Relaxed structures from a DFT study of Mo(CH3C(CH2)(CH3)N) adsorbed on Mo/Si-terminated tetragonal MoSi2(110)

They can include metastable forms and reference structures, such as a clean host or a free molecule. Learned potentials proposed many of the starting structures, and made any amorphous part.

A slab (C4H8Mo29NSi56), relaxed in rev-vdW-DF2 with the first 42 atoms held:
98
Lattice="12.0174 0 0 -6.0044 10.4182 0 0 0 25" pbc="T T F"
Si 10.746 0.245 6
Mo 8.155 0.744 6
Si 5.564 1.243 6
Si 3.021 1.733 6
Mo 0.43 2.232 6
Si 9.857 2.732 6
Si 7.314 3.222 6
Mo 4.723 3.721 6
Si 2.132 4.22 6
Si -0.411 4.71 6
Mo -3.002 5.209 6
Si 6.424 5.708 6
Si 3.881 6.198 6
Mo 1.29 6.697 6
Si -1.301 7.197 6
Si -3.844 7.686 6
Mo 5.583 8.186 6
Si 2.992 8.685 6
Si 0.449 9.175 6
Mo -2.142 9.674 6
Si -4.733 10.173 6
Mo 0 0 8.274
Si 9.426 0.499 8.274
Si 6.884 0.989 8.274
Mo 4.293 1.488 8.274
Si 1.702 1.988 8.274
Si -0.841 2.477 8.274
Mo 8.585 2.977 8.274
Si 5.994 3.476 8.274
Si 3.451 3.966 8.274
Mo 0.86 4.465 8.274
Si -1.731 4.964 8.274
Si 7.744 5.454 8.274
Mo 5.153 5.953 8.274
Si 2.562 6.452 8.274
Si 0.019 6.942 8.274
Mo -2.572 7.441 8.274
Si 6.854 7.941 8.274
Si 4.312 8.431 8.274
Mo 1.721 8.93 8.274
Si -0.871 9.429 8.274
Si -3.413 9.919 8.274
Mo 8.149 0.741 10.5
Mo 4.733 3.725 10.512
Mo 9.02 5.193 10.505
Mo 1.292 6.711 10.501
Mo 5.578 8.179 10.517
Mo -2.142 9.673 10.543
Si 10.745 0.236 10.553
Si 5.566 1.246 10.573
Si 3.033 1.717 10.561
Mo 0.414 2.225 10.563
Si 9.858 2.716 10.564
Si 7.315 3.22 10.562
Si 2.138 4.249 10.558
Si -0.417 4.712 10.57
Si 6.434 5.7 10.559
Si 3.88 6.204 10.563
Si -1.299 7.19 10.556
Si -3.842 7.674 10.564
Si 2.995 8.683 10.565
Si 0.437 9.179 10.564
Si -4.72 10.162 10.617
Si 1.847 2.28 12.697
Mo 8.594 2.943 12.708
Mo 0.863 4.562 12.714
Mo 5.172 5.957 12.704
Mo -2.567 7.384 12.707
Mo 1.715 8.953 12.701
Si 9.403 0.478 12.753
Si 6.881 0.987 12.807
Mo 4.258 1.509 12.751
Si 5.987 3.457 12.823
Si 3.539 4.044 12.847
Si -1.745 4.939 12.822
Si 7.77 5.422 12.81
Si 2.546 6.5 12.809
Si 0.031 6.993 12.797
Si 6.842 7.918 12.809
Si 4.335 8.425 12.847
Mo 6.019 10.365 12.795
Si -0.887 9.428 12.865
Si -0.862 2.519 12.997
Si -3.383 9.746 13.013
N -0.227 1.464 14.35
Mo 1.753 0.94 14.603
H 9.432 0.514 15.597
H 9.867 3.005 15.661
C -0.625 1.45 15.823
H 4.777 9.781 15.822
H -0.499 3.623 15.95
C 10.384 0.344 16.125
C -1.205 2.812 16.199
C 0.744 1.202 16.489
H 0.783 0.29 17.107
H 1.1 2.065 17.074
H 10.18 0.321 17.207
H -1.405 2.845 17.28

A slab (C4H8Mo29NSi56), relaxed in rev-vdW-DF2 with the first 42 atoms held:
98
Lattice="12.0174 0 0 -6.0044 10.4182 0 0 0 25" pbc="T T F"
Si 10.746 0.245 6
Mo 8.155 0.744 6
Si 5.564 1.243 6
Si 3.021 1.733 6
Mo 0.43 2.232 6
Si 9.857 2.732 6
Si 7.314 3.222 6
Mo 4.723 3.721 6
Si 2.132 4.22 6
Si -0.411 4.71 6
Mo -3.002 5.209 6
Si 6.424 5.708 6
Si 3.881 6.198 6
Mo 1.29 6.697 6
Si -1.301 7.197 6
Si -3.844 7.686 6
Mo 5.583 8.186 6
Si 2.992 8.685 6
Si 0.449 9.175 6
Mo -2.142 9.674 6
Si -4.733 10.173 6
Mo 0 0 8.274
Si 9.426 0.499 8.274
Si 6.884 0.989 8.274
Mo 4.293 1.488 8.274
Si 1.702 1.988 8.274
Si -0.841 2.477 8.274
Mo 8.585 2.977 8.274
Si 5.994 3.476 8.274
Si 3.451 3.966 8.274
Mo 0.86 4.465 8.274
Si -1.731 4.964 8.274
Si 7.744 5.454 8.274
Mo 5.153 5.953 8.274
Si 2.562 6.452 8.274
Si 0.019 6.942 8.274
Mo -2.572 7.441 8.274
Si 6.854 7.941 8.274
Si 4.312 8.431 8.274
Mo 1.721 8.93 8.274
Si -0.871 9.429 8.274
Si -3.413 9.919 8.274
Mo 8.144 0.747 10.523
Si 3.077 1.736 10.503
Mo 0.406 2.233 10.483
Si -0.424 4.712 10.541
Mo -2.99 5.216 10.493
Mo 1.297 6.704 10.52
Mo 5.58 8.173 10.505
Mo -2.142 9.671 10.521
Si 10.731 0.241 10.57
Si 5.564 1.241 10.627
Si 9.878 2.725 10.582
Si 7.332 3.23 10.559
Mo 4.73 3.717 10.621
Si 2.129 4.218 10.558
Si 6.43 5.719 10.572
Si 3.878 6.207 10.58
Si -1.28 7.201 10.567
Si -3.84 7.679 10.568
Si 2.992 8.694 10.562
Si 0.444 9.178 10.563
Si -4.746 10.124 10.55
Si 1.7 1.595 12.454
Mo 8.636 3 12.7
Mo 0.902 4.426 12.735
Si 7.836 5.488 12.75
Mo -2.535 7.434 12.704
Mo 1.713 8.947 12.709
Mo 5.963 10.368 12.732
Si 9.422 0.535 12.826
Mo 4.194 1.539 12.838
Si -1.695 4.96 12.795
Mo 5.193 6.007 12.75
Si 6.857 7.951 12.829
Si 4.306 8.411 12.793
Si -0.87 9.496 12.819
Si 6.919 1.017 12.86
Si 3.432 4.162 12.914
Si 2.514 6.512 12.865
Si 0.052 6.913 12.863
Si -3.364 9.808 12.943
Si 6.133 3.484 12.955
Si -0.79 2.462 13.135
Mo 1.754 2.771 14.365
N 3.74 3.129 14.428
C 5.789 4.33 14.699
H 5.5 5.45 14.696
H 6.761 4.353 15.222
H 5.794 1.72 15.525
C 4.687 3.598 15.468
H 3.489 5.366 15.906
C 5.266 2.394 16.217
C 3.95 4.523 16.444
H 4.457 1.825 16.7
H 5.976 2.724 16.991
H 3.152 3.973 16.97
H 4.647 4.924 17.196

A slab (C4H8Mo29NSi56), relaxed in rev-vdW-DF2 with the first 42 atoms held:
98
Lattice="12.0174 0 0 -6.0044 10.4182 0 0 0 25" pbc="T T F"
Si 10.746 0.245 6
Mo 8.155 0.744 6
Si 5.564 1.243 6
Si 3.021 1.733 6
Mo 0.43 2.232 6
Si 9.857 2.732 6
Si 7.314 3.222 6
Mo 4.723 3.721 6
Si 2.132 4.22 6
Si -0.411 4.71 6
Mo -3.002 5.209 6
Si 6.424 5.708 6
Si 3.881 6.198 6
Mo 1.29 6.697 6
Si -1.301 7.197 6
Si -3.844 7.686 6
Mo 5.583 8.186 6
Si 2.992 8.685 6
Si 0.449 9.175 6
Mo -2.142 9.674 6
Si -4.733 10.173 6
Mo 0 0 8.274
Si 9.426 0.499 8.274
Si 6.884 0.989 8.274
Mo 4.293 1.488 8.274
Si 1.702 1.988 8.274
Si -0.841 2.477 8.274
Mo 8.585 2.977 8.274
Si 5.994 3.476 8.274
Si 3.451 3.966 8.274
Mo 0.86 4.465 8.274
Si -1.731 4.964 8.274
Si 7.744 5.454 8.274
Mo 5.153 5.953 8.274
Si 2.562 6.452 8.274
Si 0.019 6.942 8.274
Mo -2.572 7.441 8.274
Si 6.854 7.941 8.274
Si 4.312 8.431 8.274
Mo 1.721 8.93 8.274
Si -0.871 9.429 8.274
Si -3.413 9.919 8.274
Mo 8.153 0.732 10.498
Mo 0.432 2.248 10.505
Mo 4.72 3.729 10.525
Mo 9.017 5.202 10.536
Mo 1.291 6.699 10.513
Mo 5.578 8.174 10.546
Mo -2.141 9.676 10.518
Si 10.741 0.255 10.551
Si 5.563 1.233 10.554
Si 3.019 1.739 10.563
Si 9.863 2.727 10.559
Si 7.313 3.211 10.554
Si 2.137 4.222 10.565
Si -0.414 4.716 10.571
Si 6.434 5.709 10.614
Si 3.881 6.199 10.573
Si -1.302 7.194 10.577
Si -3.845 7.683 10.588
Si 2.992 8.681 10.558
Si 0.443 9.17 10.565
Si -4.729 10.19 10.565
Mo -0.018 0.064 12.698
Mo 4.303 1.487 12.705
Mo 8.586 2.919 12.701
Mo 0.874 4.486 12.712
Mo -2.604 7.457 12.747
Mo 1.723 8.914 12.709
Si 9.402 0.487 12.809
Si 6.904 0.957 12.803
Si 1.678 2.015 12.818
Si -0.814 2.516 12.816
Si 5.989 3.399 12.787
Si 3.485 3.954 12.847
Si 2.567 6.424 12.807
Si 0.031 6.95 12.827
Si 6.874 8.159 12.84
Si 4.286 8.514 12.809
Si -0.896 9.406 12.829
Si -1.707 4.962 12.874
Si 7.862 5.299 12.909
Mo 5.18 5.925 12.861
Si -3.369 9.956 12.853
Mo 7.258 6.741 14.729
N 5.549 5.966 14.829
H 3.205 6.389 16.11
H 4.265 4.051 16.232
C 5.331 5.95 16.3
H 4.241 7.834 16.281
H 6.026 3.894 16.48
C 4.095 6.795 16.616
C 5.139 4.494 16.734
C 6.652 6.575 16.816
H 6.506 7.531 17.338
H 7.255 5.885 17.423
H 3.917 6.797 17.702
H 4.984 4.451 17.822

A slab (C4H8Mo29NSi56), relaxed in rev-vdW-DF2 with the first 42 atoms held:
98
Lattice="12.0174 0 0 -6.0044 10.4182 0 0 0 25" pbc="T T F"
Si 10.746 0.245 6
Mo 8.155 0.744 6
Si 5.564 1.243 6
Si 3.021 1.733 6
Mo 0.43 2.232 6
Si 9.857 2.732 6
Si 7.314 3.222 6
Mo 4.723 3.721 6
Si 2.132 4.22 6
Si -0.411 4.71 6
Mo -3.002 5.209 6
Si 6.424 5.708 6
Si 3.881 6.198 6
Mo 1.29 6.697 6
Si -1.301 7.197 6
Si -3.844 7.686 6
Mo 5.583 8.186 6
Si 2.992 8.685 6
Si 0.449 9.175 6
Mo -2.142 9.674 6
Si -4.733 10.173 6
Mo 0 0 8.274
Si 9.426 0.499 8.274
Si 6.884 0.989 8.274
Mo 4.293 1.488 8.274
Si 1.702 1.988 8.274
Si -0.841 2.477 8.274
Mo 8.585 2.977 8.274
Si 5.994 3.476 8.274
Si 3.451 3.966 8.274
Mo 0.86 4.465 8.274
Si -1.731 4.964 8.274
Si 7.744 5.454 8.274
Mo 5.153 5.953 8.274
Si 2.562 6.452 8.274
Si 0.019 6.942 8.274
Mo -2.572 7.441 8.274
Si 6.854 7.941 8.274
Si 4.312 8.431 8.274
Mo 1.721 8.93 8.274
Si -0.871 9.429 8.274
Si -3.413 9.919 8.274
Si 10.761 0.227 10.548
Mo 8.153 0.738 10.535
Mo 0.442 2.235 10.519
Si 9.873 2.767 10.544
Mo 4.728 3.699 10.511
Mo -3.003 5.225 10.494
Mo 1.282 6.692 10.516
Mo 5.568 8.184 10.546
Mo -2.149 9.675 10.52
Si 5.562 1.219 10.573
Si 3.024 1.727 10.584
Si 7.309 3.228 10.559
Si 2.142 4.209 10.561
Si -0.411 4.719 10.563
Si 6.427 5.704 10.558
Si 3.878 6.176 10.56
Si -1.302 7.204 10.569
Si -3.861 7.69 10.558
Si 3.001 8.671 10.593
Si 0.439 9.179 10.562
Si -4.735 10.175 10.573
Si 9.58 0.823 12.653
Mo 8.608 3.089 12.69
Mo 0.883 4.471 12.705
Mo 5.15 5.885 12.701
Mo -2.6 7.461 12.695
Mo 11.954 0.008 12.763
Mo 4.352 1.459 12.755
Si 5.995 3.467 12.838
Si 3.482 3.907 12.814
Si -1.743 5.03 12.802
Si 7.747 5.496 12.798
Si 2.543 6.428 12.802
Si 0.037 6.937 12.843
Mo 1.734 8.885 12.759
Si -3.465 9.906 12.787
Si 6.945 1.096 12.866
Si 1.686 1.944 12.864
Si -0.741 2.566 12.868
Si 6.821 7.928 12.866
Si 4.32 8.224 13.012
Si -0.884 9.329 12.972
N 7.461 0.002 14.251
Mo 3.507 9.883 14.51
H 4.589 0.871 14.745
C -0.954 10.233 14.731
H -1.663 9.681 15.37
C 0.461 10.314 15.358
H 0.589 8.139 15.589
H 6.445 2.057 15.675
C 0.731 9.051 16.186
C 6.614 1.135 16.254
H 1.774 9.05 16.561
H 7.63 1.185 16.682
H 5.891 1.109 17.084
H 0.07 9.014 17.065

A slab (C4H8Mo29NSi56), relaxed in rev-vdW-DF2 with the first 42 atoms held:
98
Lattice="12.0174 0 0 -6.0044 10.4182 0 0 0 25" pbc="T T F"
Si 10.746 0.245 6
Mo 8.155 0.744 6
Si 5.564 1.243 6
Si 3.021 1.733 6
Mo 0.43 2.232 6
Si 9.857 2.732 6
Si 7.314 3.222 6
Mo 4.723 3.721 6
Si 2.132 4.22 6
Si -0.411 4.71 6
Mo -3.002 5.209 6
Si 6.424 5.708 6
Si 3.881 6.198 6
Mo 1.29 6.697 6
Si -1.301 7.197 6
Si -3.844 7.686 6
Mo 5.583 8.186 6
Si 2.992 8.685 6
Si 0.449 9.175 6
Mo -2.142 9.674 6
Si -4.733 10.173 6
Mo 0 0 8.274
Si 9.426 0.499 8.274
Si 6.884 0.989 8.274
Mo 4.293 1.488 8.274
Si 1.702 1.988 8.274
Si -0.841 2.477 8.274
Mo 8.585 2.977 8.274
Si 5.994 3.476 8.274
Si 3.451 3.966 8.274
Mo 0.86 4.465 8.274
Si -1.731 4.964 8.274
Si 7.744 5.454 8.274
Mo 5.153 5.953 8.274
Si 2.562 6.452 8.274
Si 0.019 6.942 8.274
Mo -2.572 7.441 8.274
Si 6.854 7.941 8.274
Si 4.312 8.431 8.274
Mo 1.721 8.93 8.274
Si -0.871 9.429 8.274
Si -3.413 9.919 8.274
Mo 8.152 0.749 10.516
Mo 0.422 2.226 10.539
Mo 4.723 3.707 10.545
Mo -2.997 5.206 10.504
Si 6.434 5.713 10.546
Mo 1.29 6.703 10.516
Mo 5.584 8.188 10.498
Mo -2.134 9.68 10.524
Si 10.734 0.24 10.563
Si 5.566 1.243 10.572
Si 3.013 1.736 10.617
Si 9.86 2.731 10.571
Si 7.314 3.223 10.557
Si 2.13 4.214 10.588
Si -0.409 4.708 10.572
Si 3.88 6.213 10.561
Si -1.294 7.194 10.562
Si -3.844 7.68 10.557
Si 2.991 8.691 10.568
Si 0.443 9.174 10.568
Si -4.734 10.167 10.555
Mo 8.574 2.992 12.708
Mo 0.891 4.469 12.747
Mo 5.189 5.993 12.688
Mo -2.566 7.436 12.706
Mo 1.705 8.938 12.716
Mo 5.989 10.371 12.702
Si 9.379 0.506 12.839
Si 6.877 0.976 12.813
Si 6.05 3.55 12.808
Si 3.509 4.17 12.835
Si -1.732 4.965 12.808
Si 7.774 5.468 12.8
Si 0.036 6.923 12.828
Si 6.838 7.954 12.816
Si 4.325 8.416 12.809
Si -0.901 9.431 12.835
Si -3.43 9.841 12.786
Mo 4.264 1.474 12.865
Si 1.525 1.893 12.918
Si -0.874 2.471 12.88
Si 2.525 6.501 12.851
Mo 2.625 3.007 14.73
N 3.914 1.641 14.828
H 6.244 1.155 16.111
H -1.623 9.808 16.236
C 4.11 1.55 16.301
H 5.83 2.884 16.279
H -3.313 10.327 16.485
C 5.573 1.869 16.616
C 3.739 0.131 16.738
C 3.122 2.628 16.818
H 3.618 3.459 17.339
H 2.305 2.215 17.426
H 5.74 1.805 17.702
H 3.867 0.035 17.826
